Relaxed structures: Fm-3m Pd(100) on Pm-3m BaZrO3(100)

9 cells of Pd(100) on 4 of BaZrO3(100), with [01-1] along [010]; the film is strained by +1.5% and +1.5% in the plane and −2.3% along its normal. The learned potential PET-MAD placed the film on the substrate, for up to three pairs of terminations. DFT then relaxed up to 6 Å on each side of the interface, with the rest of the substrate held and the rest of the film rigid, and the same atoms of each slab alone.

The interface (Ba20O60Pd54Zr20), relaxed in r2SCAN+rVV10:
154
Lattice="8.3894 0 0 0 8.3894 0 0 0 44.8" pbc="T T F"
O 2.089 2.092 7.096
O 6.283 2.092 7.096
O 2.089 6.287 7.096
O 6.283 6.287 7.096
Ba 0.007 0.002 7.246
Ba 4.201 0.002 7.246
Ba 0.007 4.197 7.246
Ba 4.201 4.197 7.246
Zr 2.098 2.097 9.138
Zr 6.293 2.097 9.138
Zr 2.098 6.291 9.138
Zr 6.293 6.291 9.138
O 4.193 2.091 9.163
O 8.388 2.091 9.163
O 2.095 4.192 9.163
O 6.29 4.192 9.163
O 4.193 6.285 9.163
O 8.388 6.285 9.163
O 2.095 8.387 9.163
O 6.29 8.387 9.163
Ba 0 -0.001 11.311
Ba 4.195 -0.001 11.311
O 2.097 2.096 11.288
O 6.292 2.096 11.288
Ba 0 4.194 11.311
Ba 4.195 4.194 11.311
O 2.097 6.29 11.288
O 6.292 6.29 11.288
O 2.097 0 13.378
O 6.292 0 13.378
O 0 2.097 13.378
Zr 2.097 2.097 13.378
O 4.195 2.097 13.378
Zr 6.292 2.097 13.378
O 2.097 4.195 13.378
O 6.292 4.195 13.378
O 0 6.292 13.378
Zr 2.097 6.292 13.378
O 4.195 6.292 13.378
Zr 6.292 6.292 13.378
Ba 0 0 15.475
Ba 4.195 0 15.475
O 2.097 2.097 15.475
O 6.292 2.097 15.475
Ba 0 4.195 15.475
Ba 4.195 4.195 15.475
O 2.097 6.292 15.475
O 6.292 6.292 15.475
O 2.097 0 17.573
O 6.292 0 17.573
O 0 2.097 17.573
Zr 2.097 2.097 17.573
O 4.195 2.097 17.573
Zr 6.292 2.097 17.573
O 2.097 4.195 17.573
O 6.292 4.195 17.573
O 0 6.292 17.573
Zr 2.097 6.292 17.573
O 4.195 6.292 17.573
Zr 6.292 6.292 17.573
Ba 0 0 19.67
Ba 4.195 0 19.67
O 2.097 2.097 19.67
O 6.292 2.097 19.67
Ba 0 4.195 19.67
Ba 4.195 4.195 19.67
O 2.097 6.292 19.67
O 6.292 6.292 19.67
O 0 2.101 21.704
O 2.115 4.195 21.704
O 6.275 4.195 21.704
O 0 6.286 21.706
O 2.089 0 21.797
O 6.3 0 21.797
Zr 2.087 2.109 21.753
O 4.195 2.085 21.796
Zr 6.302 2.109 21.753
Zr 2.087 6.282 21.753
O 4.195 6.303 21.795
Zr 6.302 6.282 21.753
Ba 4.194 0.001 23.824
Ba 0 0.004 23.876
O 1.967 2.228 23.864
O 6.422 2.228 23.864
Ba -0.001 4.198 23.928
Ba 4.194 4.197 23.879
O 1.971 6.163 23.865
O 6.419 6.163 23.864
O 2.122 0.001 25.632
O 6.268 0.001 25.63
O 4.195 2.075 25.631
O 4.195 6.317 25.634
Zr 2.145 2.051 25.892
Zr 6.243 2.051 25.892
Zr 2.145 6.343 25.893
Zr 6.243 6.343 25.893
O 0 2.039 26.031
O 2.156 4.196 26.032
O 6.234 4.196 26.03
O 0 6.352 26.029
Pd 0.005 1.406 28.108
Pd 2.797 4.196 28.107
Pd 5.606 4.196 28.107
Pd 0.005 6.986 28.106
Pd 0.006 4.196 28.276
Pd 2.835 1.368 28.409
Pd 5.566 1.367 28.412
Pd 2.835 7.025 28.409
Pd 5.566 7.026 28.412
Pd 1.337 0.002 30.172
Pd 7.063 0.002 30.175
Pd 1.393 2.808 30.162
Pd 7.007 2.809 30.162
Pd 4.199 2.865 30.174
Pd 4.2 5.528 30.174
Pd 1.393 5.584 30.161
Pd 7.007 5.584 30.162
Pd 4.199 0.002 30.321
Pd 0.005 1.407 32.083
Pd 2.782 1.419 32.077
Pd 5.617 1.419 32.077
Pd 0.005 4.197 32.061
Pd 2.795 4.197 32.083
Pd 5.604 4.197 32.083
Pd 0.005 6.986 32.083
Pd 2.782 6.974 32.077
Pd 5.617 6.974 32.077
Pd 1.403 0.002 33.96
Pd 4.199 0.002 33.96
Pd 6.996 0.002 33.96
Pd 1.403 2.798 33.96
Pd 4.199 2.798 33.96
Pd 6.996 2.798 33.96
Pd 1.403 5.595 33.96
Pd 4.199 5.595 33.96
Pd 6.996 5.595 33.96
Pd 0.005 1.4 35.843
Pd 2.801 1.4 35.843
Pd 5.598 1.4 35.843
Pd 0.005 4.196 35.843
Pd 2.801 4.196 35.843
Pd 5.598 4.196 35.843
Pd 0.005 6.993 35.843
Pd 2.801 6.993 35.843
Pd 5.598 6.993 35.843
Pd 1.404 0.002 37.716
Pd 4.2 0.002 37.716
Pd 6.997 0.002 37.716
Pd 1.404 2.799 37.716
Pd 4.2 2.799 37.716
Pd 6.997 2.799 37.716
Pd 1.404 5.595 37.716
Pd 4.2 5.595 37.716
Pd 6.997 5.595 37.716

The strained slab of Fm-3m Pd(100) alone (Pd54), relaxed in r2SCAN+rVV10:
54
Lattice="8.3894 0 0 0 8.3894 0 0 0 22.4" pbc="T T F"
Pd 0.004 1.402 6.492
Pd 2.801 1.401 6.491
Pd 5.596 1.402 6.492
Pd 0.004 4.199 6.492
Pd 2.801 4.199 6.492
Pd 5.597 4.199 6.492
Pd 0.004 6.995 6.492
Pd 2.801 6.997 6.492
Pd 5.596 6.997 6.492
Pd 1.401 0.004 8.377
Pd 4.198 0.004 8.378
Pd 6.994 0.004 8.377
Pd 1.401 2.8 8.376
Pd 4.198 2.8 8.377
Pd 6.994 2.8 8.376
Pd 1.401 5.597 8.376
Pd 4.198 5.597 8.377
Pd 6.994 5.597 8.376
Pd 0.003 1.401 10.257
Pd 2.799 1.401 10.258
Pd 5.596 1.401 10.258
Pd 0.003 4.198 10.257
Pd 2.799 4.198 10.257
Pd 5.596 4.198 10.257
Pd 0.003 6.994 10.257
Pd 2.799 6.994 10.258
Pd 5.596 6.994 10.258
Pd 1.401 0.002 12.143
Pd 4.197 0.002 12.143
Pd 6.994 0.002 12.143
Pd 1.401 2.799 12.143
Pd 4.197 2.799 12.143
Pd 6.994 2.799 12.143
Pd 1.401 5.595 12.143
Pd 4.197 5.595 12.143
Pd 6.994 5.595 12.143
Pd 0.003 1.4 14.026
Pd 2.799 1.4 14.026
Pd 5.595 1.4 14.026
Pd 0.003 4.197 14.026
Pd 2.799 4.197 14.026
Pd 5.595 4.197 14.026
Pd 0.003 6.993 14.026
Pd 2.799 6.993 14.026
Pd 5.595 6.993 14.026
Pd 1.402 0.003 15.899
Pd 4.198 0.003 15.899
Pd 6.995 0.003 15.899
Pd 1.402 2.799 15.899
Pd 4.198 2.799 15.899
Pd 6.995 2.799 15.899
Pd 1.402 5.596 15.899
Pd 4.198 5.596 15.899
Pd 6.995 5.596 15.899

The interface (Ba20O60Pd54Zr20), relaxed in r2SCAN+rVV10:
154
Lattice="8.3894 0 0 0 8.3894 0 0 0 44.8" pbc="T T F"
O 0.002 2.095 7.109
Zr 2.095 2.093 7.136
O 4.197 2.095 7.109
Zr 6.29 2.093 7.136
O 2.101 4.192 7.11
O 6.295 4.192 7.11
O 0.002 6.289 7.109
Zr 2.095 6.288 7.136
O 4.197 6.289 7.109
Zr 6.29 6.288 7.136
O 2.101 8.387 7.11
O 6.295 8.387 7.11
Ba 4.193 4.192 9.043
Ba 8.387 4.192 9.043
Ba 4.193 8.387 9.043
Ba 8.387 8.387 9.043
O 2.1 2.096 9.119
O 6.294 2.096 9.119
O 2.1 6.29 9.119
O 6.294 6.29 9.119
O 0.001 2.095 11.23
Zr 2.095 2.096 11.239
O 4.196 2.095 11.23
Zr 6.29 2.096 11.239
O 2.1 4.194 11.231
O 6.295 4.194 11.231
O 0.001 6.289 11.23
Zr 2.095 6.291 11.239
O 4.196 6.289 11.23
Zr 6.29 6.291 11.239
O 2.1 8.388 11.231
O 6.295 8.388 11.231
Ba 0 0 13.314
Ba 4.195 0 13.314
O 2.097 2.097 13.314
O 6.292 2.097 13.314
Ba 0 4.195 13.314
Ba 4.195 4.195 13.314
O 2.097 6.292 13.314
O 6.292 6.292 13.314
O 2.097 0 15.411
O 6.292 0 15.411
O 0 2.097 15.411
Zr 2.097 2.097 15.411
O 4.195 2.097 15.411
Zr 6.292 2.097 15.411
O 2.097 4.195 15.411
O 6.292 4.195 15.411
O 0 6.292 15.411
Zr 2.097 6.292 15.411
O 4.195 6.292 15.411
Zr 6.292 6.292 15.411
Ba 0 0 17.509
Ba 4.195 0 17.509
O 2.097 2.097 17.509
O 6.292 2.097 17.509
Ba 0 4.195 17.509
Ba 4.195 4.195 17.509
O 2.097 6.292 17.509
O 6.292 6.292 17.509
O 2.097 0 19.606
O 6.292 0 19.606
O 0 2.097 19.606
Zr 2.097 2.097 19.606
O 4.195 2.097 19.606
Zr 6.292 2.097 19.606
O 2.097 4.195 19.606
O 6.292 4.195 19.606
O 0 6.292 19.606
Zr 2.097 6.292 19.606
O 4.195 6.292 19.606
Zr 6.292 6.292 19.606
Ba -0.001 0 21.68
Ba 4.194 0.001 21.681
O 2.071 2.069 21.7
O 6.319 2.069 21.7
Ba -0.001 4.196 21.681
Ba 4.195 4.196 21.673
O 2.069 6.32 21.7
O 6.32 6.32 21.7
O 4.194 2.079 23.703
O 2.085 4.195 23.7
O 6.304 4.195 23.7
O 4.194 6.311 23.7
O 2.082 0 23.842
O 6.308 0 23.843
O 0 2.089 23.84
Zr 2.101 2.101 23.81
Zr 6.288 2.101 23.811
O 0 6.301 23.843
Zr 2.101 6.289 23.811
Zr 6.288 6.289 23.811
Ba 4.194 4.195 25.647
Ba -0.001 4.194 25.748
Ba 4.194 8.388 25.747
Ba 0.001 0.003 25.764
O 2.2 2.204 25.884
O 6.187 2.205 25.884
O 2.205 6.186 25.884
O 6.183 6.185 25.884
Pd 2.645 2.649 27.953
Pd 5.738 2.648 27.953
Pd 2.646 5.742 27.954
Pd 5.738 5.742 27.954
Pd 2.76 0.001 28.45
Pd 5.621 0.001 28.451
Pd 8.386 2.765 28.451
Pd 8.386 5.627 28.45
Pd 8.385 0.001 28.563
Pd 4.192 4.196 29.769
Pd 4.191 1.525 30.139
Pd 1.521 4.196 30.138
Pd 6.862 4.196 30.139
Pd 4.191 6.866 30.139
Pd 1.44 1.445 30.291
Pd 6.941 1.445 30.291
Pd 1.441 6.946 30.291
Pd 6.941 6.946 30.292
Pd 2.83 0.001 32.078
Pd 5.551 0.001 32.078
Pd 8.386 0.001 32.114
Pd 2.828 2.833 32.08
Pd 5.554 2.833 32.08
Pd 8.386 2.835 32.078
Pd 2.828 5.558 32.08
Pd 5.554 5.558 32.08
Pd 8.386 5.556 32.078
Pd 1.394 1.399 33.968
Pd 4.191 1.399 33.968
Pd 6.987 1.399 33.968
Pd 1.394 4.196 33.968
Pd 4.191 4.196 33.968
Pd 6.987 4.196 33.968
Pd 1.394 6.992 33.968
Pd 4.191 6.992 33.968
Pd 6.987 6.992 33.968
Pd 2.793 0.001 35.851
Pd 5.589 0.001 35.851
Pd 8.386 0.001 35.851
Pd 2.793 2.797 35.851
Pd 5.589 2.797 35.851
Pd 8.386 2.797 35.851
Pd 2.793 5.594 35.851
Pd 5.589 5.594 35.851
Pd 8.386 5.594 35.851
Pd 1.395 1.4 37.724
Pd 4.192 1.4 37.724
Pd 6.988 1.4 37.724
Pd 1.395 4.197 37.724
Pd 4.192 4.197 37.724
Pd 6.988 4.197 37.724
Pd 1.395 6.993 37.724
Pd 4.192 6.993 37.724
Pd 6.988 6.993 37.724
